Relaxed structures: Rb2PbSe2O8

In Rb2PbSe2O8, every Pb atom was replaced by Ca, Ge or Sn. Each began in the structure of Rb2PbSe2O8, and the atoms and the lattice relaxed within its symmetry.

Rb2PbSe2O8 (R-3m), relaxed in HSE06 (VASP):
{"group": "R-3m", "cell": {"a": 5.842, "c": 22.101}, "sites": [["O", "6c", 0, 0, 0.3231], ["O", "18h", 0.0257, 0.5129, 0.2448], ["Pb", "3a", 0, 0, 0], ["Rb", "6c", 0, 0, 0.1993], ["Se", "6c", 0, 0, 0.3968]]}

Rb2PbSe2O8 (R-3m), relaxed in PBEsol (VASP):
{"group": "R-3m", "cell": {"a": 5.771, "c": 21.948}, "sites": [["O", "6c", 0, 0, 0.322], ["O", "18h", 0.0179, 0.509, 0.2435], ["Pb", "3a", 0, 0, 0], ["Rb", "6c", 0, 0, 0.1993], ["Se", "6c", 0, 0, 0.3972]]}

Rb2PbSe2O8 (R-3m), relaxed in WC (GPAW):
{"group": "R-3m", "cell": {"a": 5.773, "c": 22.027}, "sites": [["O", "6c", 0, 0, 0.322], ["O", "18h", 0.0184, 0.5092, 0.244], ["Pb", "3a", 0, 0, 0], ["Rb", "6c", 0, 0, 0.1998], ["Se", "6c", 0, 0, 0.3969]]}

Rb2PbSe2O8 (R-3m), relaxed in OFR2 (VASP):
{"group": "R-3m", "cell": {"a": 5.749, "c": 21.929}, "sites": [["O", "6c", 0, 0, 0.3222], ["O", "18h", 0.0156, 0.5078, 0.2429], ["Pb", "3a", 0, 0, 0], ["Rb", "6c", 0, 0, 0.1991], ["Se", "6c", 0, 0, 0.3978]]}

Rb2PbSe2O8 (R-3m), relaxed in revTPSS (VASP):
{"group": "R-3m", "cell": {"a": 5.789, "c": 22.294}, "sites": [["O", "6c", 0, 0, 0.322], ["O", "18h", 0.0181, 0.509, 0.245], ["Pb", "3a", 0, 0, 0], ["Rb", "6c", 0, 0, 0.1999], ["Se", "6c", 0, 0, 0.3962]]}

Rb2CaSe2O8 (R-3m), unstable to distortion according to a learned potential, relaxed in PBEsol (VASP):
{"group": "R-3m", "cell": {"a": 5.673, "c": 21.72}, "sites": [["Ca", "3a", 0, 0, 0], ["O", "6c", 0, 0, 0.3171], ["O", "18h", 0.0114, 0.5057, 0.2485], ["Rb", "6c", 0, 0, 0.1966], ["Se", "6c", 0, 0, 0.3928]]}

Rb2CaSe2O8 (R-3m), unstable to distortion according to a learned potential, relaxed in r2SCAN (VASP):
{"group": "R-3m", "cell": {"a": 5.687, "c": 21.77}, "sites": [["Ca", "3a", 0, 0, 0], ["O", "6c", 0, 0, 0.3178], ["O", "18h", 0.0145, 0.5073, 0.2487], ["Rb", "6c", 0, 0, 0.1961], ["Se", "6c", 0, 0, 0.3929]]}

Rb2CaSe2O8 (R-3m), unstable to distortion according to a learned potential, relaxed in OFR2 (VASP):
{"group": "R-3m", "cell": {"a": 5.648, "c": 21.715}, "sites": [["Ca", "3a", 0, 0, 0], ["O", "6c", 0, 0, 0.3172], ["O", "18h", 0.009, 0.5045, 0.2481], ["Rb", "6c", 0, 0, 0.1964], ["Se", "6c", 0, 0, 0.3932]]}

Rb2CaSe2O8 (R-3m), unstable to distortion according to a learned potential, relaxed in revTPSS (VASP):
{"group": "R-3m", "cell": {"a": 5.711, "c": 22.057}, "sites": [["Ca", "3a", 0, 0, 0], ["O", "6c", 0, 0, 0.3177], ["O", "18h", 0.0128, 0.5064, 0.2492], ["Rb", "6c", 0, 0, 0.1975], ["Se", "6c", 0, 0, 0.3925]]}

Rb2GeSe2O8 (R-3m), unstable to distortion according to a learned potential, relaxed in PBEsol (VASP):
{"group": "R-3m", "cell": {"a": 5.648, "c": 21.657}, "sites": [["Ge", "3a", 0, 0, 0], ["O", "6c", 0, 0, 0.315], ["O", "18h", 0.0098, 0.5049, 0.2499], ["Rb", "6c", 0, 0, 0.1958], ["Se", "6c", 0, 0, 0.3905]]}

Rb2GeSe2O8 (R-3m), unstable to distortion according to a learned potential, relaxed in r2SCAN (VASP):
{"group": "R-3m", "cell": {"a": 5.666, "c": 21.701}, "sites": [["Ge", "3a", 0, 0, 0], ["O", "6c", 0, 0, 0.3158], ["O", "18h", 0.0131, 0.5066, 0.25], ["Rb", "6c", 0, 0, 0.1953], ["Se", "6c", 0, 0, 0.3906]]}

Rb2GeSe2O8 (R-3m), unstable to distortion according to a learned potential, relaxed in OFR2 (VASP):
{"group": "R-3m", "cell": {"a": 5.628, "c": 21.651}, "sites": [["Ge", "3a", 0, 0, 0], ["O", "6c", 0, 0, 0.3153], ["O", "18h", 0.0076, 0.5038, 0.2492], ["Rb", "6c", 0, 0, 0.1958], ["Se", "6c", 0, 0, 0.391]]}

Rb2GeSe2O8 (R-3m), unstable to distortion according to a learned potential, relaxed in revTPSS (VASP):
{"group": "R-3m", "cell": {"a": 5.671, "c": 22.002}, "sites": [["Ge", "3a", 0, 0, 0], ["O", "6c", 0, 0, 0.3157], ["O", "18h", 0.0103, 0.5052, 0.2505], ["Rb", "6c", 0, 0, 0.1969], ["Se", "6c", 0, 0, 0.3901]]}

Rb2SnSe2O8 (R-3m), unstable to distortion according to a learned potential, relaxed in PBEsol (VASP):
{"group": "R-3m", "cell": {"a": 5.741, "c": 21.874}, "sites": [["O", "6c", 0, 0, 0.3204], ["O", "18h", 0.0158, 0.5079, 0.2451], ["Rb", "6c", 0, 0, 0.1986], ["Se", "6c", 0, 0, 0.3956], ["Sn", "3a", 0, 0, 0]]}

Rb2SnSe2O8 (R-3m), unstable to distortion according to a learned potential, relaxed in r2SCAN (VASP):
{"group": "R-3m", "cell": {"a": 5.761, "c": 21.91}, "sites": [["O", "6c", 0, 0, 0.3212], ["O", "18h", 0.0191, 0.5095, 0.2451], ["Rb", "6c", 0, 0, 0.1981], ["Se", "6c", 0, 0, 0.3959], ["Sn", "3a", 0, 0, 0]]}

Rb2SnSe2O8 (R-3m), unstable to distortion according to a learned potential, relaxed in WC (GPAW):
{"group": "R-3m", "cell": {"a": 5.742, "c": 21.952}, "sites": [["O", "6c", 0, 0, 0.3204], ["O", "18h", 0.0162, 0.5081, 0.2455], ["Rb", "6c", 0, 0, 0.1991], ["Se", "6c", 0, 0, 0.3953], ["Sn", "3a", 0, 0, 0]]}

Rb2SnSe2O8 (R-3m), unstable to distortion according to a learned potential, relaxed in OFR2 (VASP):
{"group": "R-3m", "cell": {"a": 5.722, "c": 21.855}, "sites": [["O", "6c", 0, 0, 0.3205], ["O", "18h", 0.0137, 0.5068, 0.2445], ["Rb", "6c", 0, 0, 0.1984], ["Se", "6c", 0, 0, 0.3961], ["Sn", "3a", 0, 0, 0]]}

Rb2SnSe2O8 (R-3m), unstable to distortion according to a learned potential, relaxed in revTPSS (VASP):
{"group": "R-3m", "cell": {"a": 5.762, "c": 22.235}, "sites": [["O", "6c", 0, 0, 0.3206], ["O", "18h", 0.0162, 0.5081, 0.2462], ["Rb", "6c", 0, 0, 0.1994], ["Se", "6c", 0, 0, 0.3948], ["Sn", "3a", 0, 0, 0]]}

Rb2CaSe2O8 (R-3m), held on the lattice of Rb2PbSe2O8, relaxed in HSE06 (VASP):
{"group": "R-3m", "cell": {"a": 5.842, "c": 22.111}, "sites": [["Ca", "3a", 0, 0, 0], ["O", "6c", 0, 0, 0.3176], ["O", "18h", 0.024, 0.512, 0.2513], ["Rb", "6c", 0, 0, 0.1978], ["Se", "6c", 0, 0, 0.3909]]}

Rb2CaSe2O8 (R-3m), held on the lattice of Rb2PbSe2O8, relaxed in PBEsol (VASP):
{"group": "R-3m", "cell": {"a": 5.771, "c": 21.948}, "sites": [["Ca", "3a", 0, 0, 0], ["O", "6c", 0, 0, 0.3168], ["O", "18h", 0.016, 0.508, 0.2499], ["Rb", "6c", 0, 0, 0.1973], ["Se", "6c", 0, 0, 0.3917]]}

Rb2CaSe2O8 (R-3m), held on the lattice of Rb2PbSe2O8, relaxed in r2SCAN (VASP):
{"group": "R-3m", "cell": {"a": 5.789, "c": 21.981}, "sites": [["Ca", "3a", 0, 0, 0], ["O", "6c", 0, 0, 0.3175], ["O", "18h", 0.0192, 0.5096, 0.25], ["Rb", "6c", 0, 0, 0.1966], ["Se", "6c", 0, 0, 0.3918]]}

Rb2CaSe2O8 (R-3m), held on the lattice of Rb2PbSe2O8, relaxed in OFR2 (VASP):
{"group": "R-3m", "cell": {"a": 5.748, "c": 21.928}, "sites": [["Ca", "3a", 0, 0, 0], ["O", "6c", 0, 0, 0.317], ["O", "18h", 0.0136, 0.5068, 0.2493], ["Rb", "6c", 0, 0, 0.1969], ["Se", "6c", 0, 0, 0.3922]]}

Rb2CaSe2O8 (R-3m), held on the lattice of Rb2PbSe2O8, relaxed in revTPSS (VASP):
{"group": "R-3m", "cell": {"a": 5.789, "c": 22.297}, "sites": [["Ca", "3a", 0, 0, 0], ["O", "6c", 0, 0, 0.3176], ["O", "18h", 0.0164, 0.5082, 0.2504], ["Rb", "6c", 0, 0, 0.1986], ["Se", "6c", 0, 0, 0.3915]]}
